Relaxed crystal structures

Ba2AuBi (Fm-3m), relaxed in optB86b-vdW:
{"group": "Fm-3m", "cell": {"a": 8.255}, "sites": [["Ba", "8c", 0.25, 0.25, 0.25], ["Au", "4a", 0, 0, 0], ["Bi", "4b", 0.5, 0.5, 0.5]]}

BaMgBiF (P4/nmm), relaxed in r2SCAN+rVV10:
{"group": "P4/nmm", "origin": 2, "cell": {"a": 4.656, "c": 9.748}, "sites": [["Ba", "2c", 0.25, 0.25, 0.3655], ["Mg", "2a", 0.75, 0.25, 0], ["Bi", "2c", 0.25, 0.25, 0.8156], ["F", "2b", 0.75, 0.25, 0.5]]}

Ba5Bi3F (I4/mcm), relaxed in r2SCAN+rVV10:
{"group": "I4/mcm", "cell": {"a": 9.54, "c": 15.502}, "sites": [["Ba", "4c", 0, 0, 0], ["Ba", "16l", 0.152, 0.652, 0.1434], ["Bi", "4a", 0, 0, 0.25], ["Bi", "8h", 0.3482, 0.8482, 0], ["F", "4b", 0, 0.5, 0.25]]}

Ba5Bi3F (Pnma), relaxed in r2SCAN+rVV10:
{"group": "Pnma", "cell": {"a": 14.082, "b": 10.865, "c": 9.383}, "sites": [["Ba", "8d", 0.0773, 0.0374, 0.1927], ["Ba", "4c", 0.225, 0.25, 0.8245], ["Ba", "4c", 0.2895, 0.25, 0.3515], ["Ba", "4c", 0.0058, 0.25, 0.5365], ["Bi", "8d", 0.3295, 0.0154, 0.0717], ["Bi", "4c", 0.4853, 0.25, 0.5752], ["F", "4c", 0.105, 0.25, 0.3043]]}

BaAgBiSe3 (Cmcm), relaxed in r2SCAN+rVV10:
{"group": "Cmcm", "cell": {"a": 4.342, "b": 13.978, "c": 10.863}, "sites": [["Ba", "4c", 0, 0.7518, 0.25], ["Bi", "4a", 0, 0, 0], ["Ag", "4c", 0, 0.4673, 0.25], ["Se", "4c", 0, 0.0799, 0.25], ["Se", "8f", 0, 0.3576, 0.0495]]}
